Relaxed surfaces of BiIn2V9 (P-3c1)

Miller indices refer to the conventional cell with roughly a = 7.2 Å, c = 8.7 Å. A slab's termination, or an adsorbate's site, needn't be the most stable one. Unless it was free, the lattice is the bulk crystal's, which may come from another functional.

A (10-11) slab (6 Bi, 12 In and 54 V atoms, net moment 2.6 μB), relaxed in r2SCAN with the first 27 atoms held:
72
Lattice="7.1997 0 0 3.5998 10.7181 0 0 0 29.7614" pbc="T T F"
V 8.899 5.236 12.338
V 5.381 8.83 12.325
V 5.381 1.643 12.351
V 9.849 9.739 13.536
V 0.929 0.747 13.604
V 2.671 2.554 13.608
In 7.2 3.423 13.596
V 6.31 6.124 13.579
Bi 3.6 7.009 13.606
V 8.089 7.894 13.634
In 7.2 10.596 13.616
V 4.55 4.279 13.677
V 5.418 1.658 14.861
V 1.818 5.188 14.887
V 5.5 8.782 14.874
V 0.95 2.567 16.071
V 6.271 4.292 16.14
V 4.529 6.099 16.144
In 7.2 6.968 16.132
V 8.089 9.67 16.114
Bi 3.6 10.555 16.142
V 2.711 0.722 16.17
In 3.6 3.423 16.152
V 2.65 7.825 16.213
V 5.3 1.609 17.41
V 1.782 5.203 17.397
V 5.381 8.734 17.423
V 8.849 5.322 7.423
Bi 7.141 10.615 8.219
In 7.003 3.408 8.296
In 3.644 7.172 8.269
V 0.903 0.797 8.738
V 2.524 2.668 8.709
V 4.412 4.473 8.679
V 6.271 6.138 8.711
V 8.171 7.861 8.712
V 9.789 9.783 8.759
V 5.417 1.608 9.747
V 1.788 5.254 9.742
V 5.436 8.82 9.779
V 4.552 6.235 10.919
V 0.887 2.589 10.972
V 2.682 7.935 11.024
V 8.124 9.769 10.992
V 2.669 0.723 11.068
Bi 3.62 3.47 11.145
V 6.315 4.364 11.084
In 7.208 7.072 11.139
In 3.61 10.607 11.141
Bi 7.206 3.376 18.618
In 3.623 6.945 18.616
In 7.199 10.501 18.574
V 2.693 2.491 18.668
V 6.284 6.123 18.688
V 9.898 9.619 18.674
V 0.9 0.611 18.792
V 4.483 4.24 18.785
V 8.148 7.833 18.794
V 5.353 1.579 20.033
V 1.875 5.215 20.013
V 5.432 8.745 20.013
V 2.595 0.715 20.936
V 8.143 9.586 20.942
V 6.108 4.176 21.043
V 2.684 7.797 21.022
V 8.011 2.467 21.122
V 4.486 6.097 21.07
In 3.46 3.383 21.463
Bi 7.215 6.841 21.541
In 3.564 10.498 21.464
V 4.66 0.895 22.347
V 6.039 9.378 22.366

A (10-11) slab (6 Bi, 12 In and 54 V atoms, net moment 2.6 μB), relaxed in r2SCAN with the first 24 atoms held:
72
Lattice="7.1997 0 0 3.5998 10.7181 0 0 0 28.5902" pbc="T T F"
V 5.381 1.643 12.378
V 8.899 5.236 12.365
V 5.381 8.83 12.351
V 0.929 0.747 13.63
V 2.671 2.554 13.634
In 7.2 3.423 13.622
V 6.31 6.124 13.605
Bi 3.6 7.009 13.632
V 9.849 9.739 13.562
In 7.2 10.596 13.642
V 4.55 4.279 13.703
V 8.089 7.894 13.66
V 5.418 1.658 14.887
V 1.818 5.188 14.913
V 5.5 8.782 14.9
V 0.95 2.567 16.098
V 8.089 9.67 16.14
V 2.711 0.722 16.196
In 3.6 3.423 16.178
V 6.271 4.292 16.166
V 4.529 6.099 16.17
In 7.2 6.968 16.158
V 2.65 7.825 16.239
Bi 3.6 10.555 16.168
V 6.06 1.088 7.373
V 8.959 5.274 7.415
V 4.623 9.616 7.387
In 3.631 7.143 8.318
Bi 7.162 10.627 8.254
In 7.083 3.503 8.35
V 2.629 2.729 8.609
V 4.425 4.43 8.65
V 6.264 6.178 8.706
V 8.122 7.843 8.677
V 9.872 9.759 8.811
V 0.883 0.885 8.86
V 5.457 1.657 9.745
V 1.808 5.293 9.747
V 5.419 8.822 9.776
V 4.541 6.223 10.95
V 0.907 2.564 10.985
V 8.097 9.754 11.02
V 2.689 0.71 11.112
Bi 3.61 3.47 11.149
V 6.32 4.35 11.097
In 7.194 7.063 11.149
V 9.851 7.931 11.07
In 3.604 10.605 11.197
V 1.793 5.217 17.438
V 5.291 1.607 17.456
V 5.377 8.734 17.466
Bi 7.21 3.377 18.612
In 3.608 6.966 18.638
In 7.19 10.497 18.627
V 2.717 2.485 18.708
V 6.274 6.127 18.703
V 4.495 4.262 18.841
V 8.126 7.806 18.781
V 9.855 9.653 18.773
V 0.936 0.628 18.857
V 5.392 1.575 20.025
V 1.848 5.205 20.044
V 5.411 8.746 20.024
V 2.598 0.711 21.005
V 0.98 2.373 20.981
V 4.549 5.962 20.98
V 9.815 7.839 21.019
V 8.176 9.632 21.002
V 6.199 4.227 21.052
In 3.534 3.361 21.509
In 3.573 10.506 21.525
Bi 7.164 6.944 21.555

A (10-10) slab (4 Bi, 8 In and 36 V atoms), relaxed in r2SCAN with the first 18 atoms held:
48
Lattice="7.1997 0 0 0 8.7178 0 0 0 25.8769" pbc="T T F"
V 6.31 0.736 11.377
V 0.889 5.095 11.377
Bi 3.6 0 11.87
V 1.7 2.179 11.87
Bi 3.6 4.359 11.87
V 5.5 6.538 11.87
V 6.31 3.623 12.362
V 0.889 7.982 12.362
V 4.55 2.179 13.515
V 2.65 6.538 13.515
In 0 1.436 13.948
In 0 5.795 13.948
V 1.818 3.623 13.971
V 5.381 7.982 13.971
V 2.671 0.736 14.463
V 4.529 5.095 14.463
V 6.271 3.623 15.511
V 0.929 7.982 15.511
In 3.708 1.31 7.528
V 1.125 2.323 7.454
In 3.492 5.67 7.528
V 6.075 6.683 7.454
V 5.471 3.556 7.778
V 1.728 7.915 7.777
V 6.367 0.746 8.289
V 0.833 5.105 8.289
V 2.695 3.598 9.227
V 4.504 7.957 9.228
V 1.838 0.745 9.675
V 5.362 5.104 9.675
In 0.002 2.932 9.854
In 7.198 7.291 9.855
V 4.55 2.162 10.146
V 2.65 6.521 10.146
In 3.615 2.905 15.951
In 3.585 7.264 15.95
V 5.47 0.698 16.066
V 1.729 5.057 16.066
V 0.917 2.201 16.494
V 6.284 6.561 16.493
V 2.804 0.737 17.532
V 4.399 5.096 17.53
V 5.283 2.18 18.029
V 1.92 6.537 18.032
V 2.467 3.484 18.331
V 4.734 7.843 18.329
Bi 0.163 0.114 18.388
Bi 7.038 4.475 18.39

A (0001) slab (4 Bi, 8 In and 36 V atoms, net moment 2 μB), relaxed in r2SCAN with the first 24 atoms held:
48
Lattice="7.1997 0 0 -3.5998 6.2351 0 0 0 31.2596" pbc="T T F"
Bi 0 0 11.639
V 2.711 0.492 12.375
V 5.418 2.101 12.375
V 2.671 3.642 12.375
In 0 4.157 13.075
V 5.3 0 13.818
V 0.95 1.646 13.818
V -2.65 4.59 13.818
In 3.6 2.078 14.562
V -0.929 2.594 15.262
V 1.818 4.134 15.262
V -0.889 5.743 15.262
Bi 0 0 15.998
V 4.489 0.492 16.734
V 1.782 2.101 16.734
V 4.529 3.642 16.734
In 0 4.157 17.434
V 1.9 0 18.177
V -0.95 1.646 18.177
V 2.65 4.59 18.177
In 3.6 2.078 18.921
V 0.929 2.594 19.621
V -1.818 4.134 19.621
V 0.889 5.743 19.621
Bi 0 0 7.183
V 4.451 0.494 8.134
V 1.802 2.134 8.134
V 4.547 3.608 8.134
In 0 4.157 8.669
V 1.852 0.012 9.423
V 6.263 1.598 9.423
V 2.684 4.625 9.423
In 3.6 2.078 10.24
V 0.931 2.585 10.891
V -1.827 4.136 10.891
V 0.896 5.749 10.891
Bi 0 0 20.339
V 2.704 0.508 21.183
V 5.408 2.088 21.183
V 2.688 3.639 21.183
In 0 4.157 21.69
V 0.929 1.627 22.573
V -2.655 4.617 22.573
V 1.726 6.226 22.573
In 3.6 2.078 23.5
V -0.96 2.638 23.742
V 1.795 4.084 23.742
V -0.835 5.748 23.742

A (10-12) slab (6 Bi, 12 In and 54 V atoms), relaxed in r2SCAN with the first 26 atoms held:
72
Lattice="7.1997 0 0 0 15.2153 0 0 0 25.2774" pbc="T T F"
V 5.3 6.244 10.852
V 5.5 13.851 10.852
V 6.271 3.291 11.156
V 4.529 10.899 11.156
In 3.6 4.114 11.434
In 0 11.722 11.434
V 0.95 4.895 11.795
V 2.65 12.503 11.795
V 1.818 2.029 12.038
V 1.782 9.636 12.038
V 2.711 6.667 12.318
V 0.889 14.275 12.318
Bi 0 7.493 12.639
Bi 3.6 15.1 12.639
V 6.31 0.71 12.96
V 4.489 8.318 12.96
V 5.418 5.349 13.239
V 5.381 12.956 13.239
V 4.55 2.482 13.482
V 6.25 10.09 13.482
In 0 3.263 13.844
In 3.6 10.871 13.844
V 2.671 4.086 14.122
V 0.929 11.694 14.122
V 1.7 1.134 14.425
V 1.9 8.741 14.425
V 2.72 4.387 7.51
In 3.832 1.75 7.662
In 7.077 9.169 7.716
V 1.184 0.817 7.86
V 2.405 7.673 7.879
V 6.43 2.372 8.315
V 4.543 9.91 8.37
V 5.096 6.918 8.491
V 5.523 14.764 8.525
Bi 0.137 5.066 8.831
Bi 3.501 12.604 8.804
V 6.186 11.689 8.902
V 4.682 4.142 8.966
V 1.877 2.847 9.525
V 2.791 5.849 9.5
V 0.822 13.409 9.459
V 1.747 10.432 9.623
V 2.732 0.001 9.777
V 0.891 7.664 9.869
In 0.063 0.765 10.345
In 3.553 8.376 10.337
V 4.6 1.594 10.518
V 6.207 9.218 10.525
V 0.992 5.767 14.753
V 2.599 13.391 14.759
In 3.647 6.609 14.941
In 7.137 14.22 14.933
V 6.309 7.321 15.409
V 4.468 14.984 15.501
V 5.453 4.553 15.654
V 6.377 1.576 15.819
V 4.409 9.136 15.778
V 5.322 12.138 15.753
V 2.518 10.843 16.312
V 1.013 3.296 16.376
Bi 7.062 9.919 16.447
Bi 3.699 2.381 16.473
V 1.677 0.221 16.753
V 2.104 8.067 16.787
V 2.657 5.075 16.907
V 0.77 12.612 16.963
V 4.794 7.312 17.398
V 6.016 14.167 17.417
In 0.123 5.816 17.562
In 3.368 13.235 17.615
V 4.48 10.598 17.768

A (11-21) slab (8 Bi, 16 In and 72 V atoms, net moment 0.8 μB), relaxed in r2SCAN with the first 34 atoms held:
96
Lattice="11.3064 0 0 4.4296 10.4026 0 0 0 27.6053" pbc="T T F"
In 8.976 3.442 11.459
V 11.15 9.89 11.709
V 3.959 0.645 11.961
Bi 1.069 0.706 12.007
V 2.144 3.39 11.961
V 9.485 0.768 12.053
V 4.423 8.425 12.053
V 6.723 1.926 12.305
In 8.898 8.373 12.555
V 6.715 4.439 12.746
V 11.217 3.05 13.146
V 3.863 5.663 13.093
V 9.493 5.685 13.11
In 12.337 5.664 13.123
V 13.42 8.281 13.13
V 6.632 6.903 13.407
Bi 4.43 2.928 13.671
V 6.657 9.356 13.935
V 4.997 0.194 14.248
In 7.829 0.193 14.219
V 10.673 0.171 14.231
V 8.949 2.807 14.195
V 11.175 7.978 14.212
V 2.144 1.417 14.595
In 4.391 7.886 14.786
V 2.136 3.931 15.036
V 10.681 5.088 15.288
Bi 7.791 5.15 15.334
V 8.866 7.834 15.288
V 6.715 2.467 15.381
V 4.9 5.212 15.381
V 13.445 6.369 15.632
In 11.19 2.414 15.882
V 13.437 8.883 16.073
In 9.972 1.921 7.314
V 4.49 0.465 7.52
V 7.097 1.972 7.68
V 1.437 1.62 7.808
V 13.626 9.684 7.767
V 11.223 4.3 7.943
In 6.543 9.299 7.994
V 4.458 2.762 8.084
Bi 10.047 6.819 8.339
V 4.643 5.337 8.474
V 7.121 6.552 8.728
V 12.987 6.71 8.692
V 11.205 9.407 8.733
V 8.904 4.123 8.753
V 4.35 7.797 9.066
In 2.278 3.976 9.17
V 11.257 0.056 9.347
V 2.785 1.182 9.742
V 8.491 1.238 9.685
V 6.669 3.857 9.738
V 11.261 2.523 9.828
V 8.895 9 9.836
In 5.657 1.217 9.907
Bi 13.448 8.912 10.427
V 11.24 5.006 10.523
V 8.43 6.152 10.814
V 6.667 8.771 10.812
V 4.465 3.545 10.908
V 2.675 6.163 10.911
In 5.559 6.154 10.948
V 11.135 7.369 11.181
V 4.393 2.305 16.447
In 7.726 10.103 16.383
V 10.606 10.092 16.422
V 6.622 7.487 16.526
V 4.868 10.112 16.53
V 8.919 0.86 16.798
Bi 11.148 7.346 16.914
In 3.215 4.621 17.446
V 8.912 3.335 17.503
V 4.403 7.255 17.5
V 2.169 1.979 17.592
V 11.664 4.619 17.647
V 6.087 4.675 17.587
V 8.903 5.808 17.979
In 6.582 1.9 18.149
V 8.927 8.459 18.254
V 11.234 1.764 18.602
V 13.392 6.857 18.592
V 11.602 9.552 18.634
V 6.195 9.653 18.619
V 4.308 0.474 18.82
Bi 14.534 9.459 18.947
V 4.382 3.042 19.314
In 6.751 6.944 19.346
V 8.928 1.581 19.385
V 7.409 4.233 19.543
V 11.021 6.585 19.583
V 13.037 4.175 19.715
V 4.349 5.441 19.831
In 10.162 3.968 20.027
Bi 2.229 1.457 20.524

A (20-21) slab (8 Bi, 16 In and 72 V atoms, net moment 0.1 μB), relaxed in r2SCAN with the first 40 atoms held:
96
Lattice="7.1997 0 0 3.5998 18.517 0 0 0 27.5067" pbc="T T F"
V 0.929 3.924 11.438
V 5.418 17.818 11.42
V 4.489 13.172 11.468
Bi 7.2 12.313 11.683
V 2.671 2.185 11.929
V 1.782 6.808 11.946
V 2.711 11.454 11.899
In 7.2 1.353 12.178
V 4.55 0.507 12.335
V 9.1 14.365 12.417
V 8.15 9.707 12.499
In 3.6 8.861 12.656
V 5.381 3.405 12.888
V 6.271 8.029 12.905
V 9.91 17.276 12.935
Bi 7.2 16.418 13.151
V 4.529 6.29 13.397
V 5.418 10.913 13.414
V 4.489 15.559 13.367
In 7.2 5.457 13.646
V 2.65 4.611 13.803
V 5.3 18.47 13.885
V 6.25 13.811 13.967
In 3.6 12.965 14.124
V 0.889 2.864 14.403
V 1.818 7.51 14.356
V 8.129 12.133 14.373
Bi 3.6 2.005 14.619
V 6.31 1.146 14.834
V 2.671 10.394 14.864
V 8.981 15.017 14.882
In 7.2 9.562 15.114
V 4.55 8.716 15.271
V 5.5 4.057 15.353
V 8.15 17.916 15.434
In 3.6 17.07 15.591
V 5.381 11.614 15.824
V 6.271 16.237 15.841
V 6.31 6.968 15.871
Bi 3.6 6.109 16.086
Bi 3.642 18.34 7.11
V 9.13 13.028 7.672
V 8.195 17.612 7.821
In 7.118 15.023 7.996
V 5.511 1.926 8.175
V 9.784 15.863 8.235
Bi 7.39 4.164 8.448
V 4.513 14.197 8.718
V 4.689 4.909 8.811
V 5.319 17.055 9.004
In 3.771 11.46 9.054
V 6.368 12.548 9.071
V 2.783 3.329 9.166
V 0.87 1.51 9.541
V 2.03 6.141 9.56
V 8.284 10.922 9.575
In 3.529 0.717 9.702
Bi 7.178 8.235 9.908
V 9.013 13.651 9.91
V 9.839 18.382 9.923
V 2.746 8.958 10.083
V 5.495 2.763 10.429
V 8.114 16.604 10.401
V 4.512 7.341 10.539
V 6.236 14.937 10.801
In 3.575 15.795 10.774
V 5.336 10.157 10.924
V 6.341 5.607 10.966
In 3.633 4.769 11.298
V 8.07 5.28 16.338
V 1.854 0.568 16.399
V 4.56 14.508 16.408
In 7.291 13.634 16.631
V 2.771 12.834 16.757
V 1.684 8.209 16.861
In 7.179 2.637 16.961
V 2.612 3.494 16.966
V 8.094 11.024 17.202
V 4.474 1.782 17.364
V 9.185 15.695 17.357
V 6.317 0.106 17.733
V 6.278 9.436 17.664
V 5.378 4.672 17.893
Bi 3.51 10.157 17.866
V 5.279 12.421 18.091
V 4.612 17.033 18.079
V 4.593 7.473 18.252
In 7.308 17.728 18.321
V 6.098 15.169 18.534
V 1.667 1.312 18.717
V 2.701 5.852 18.688
In 7.285 6.926 18.74
V 8.01 4.183 19.068
V 6.004 2.355 19.396
In 3.434 3.365 19.71
V 5.342 5.418 20.074
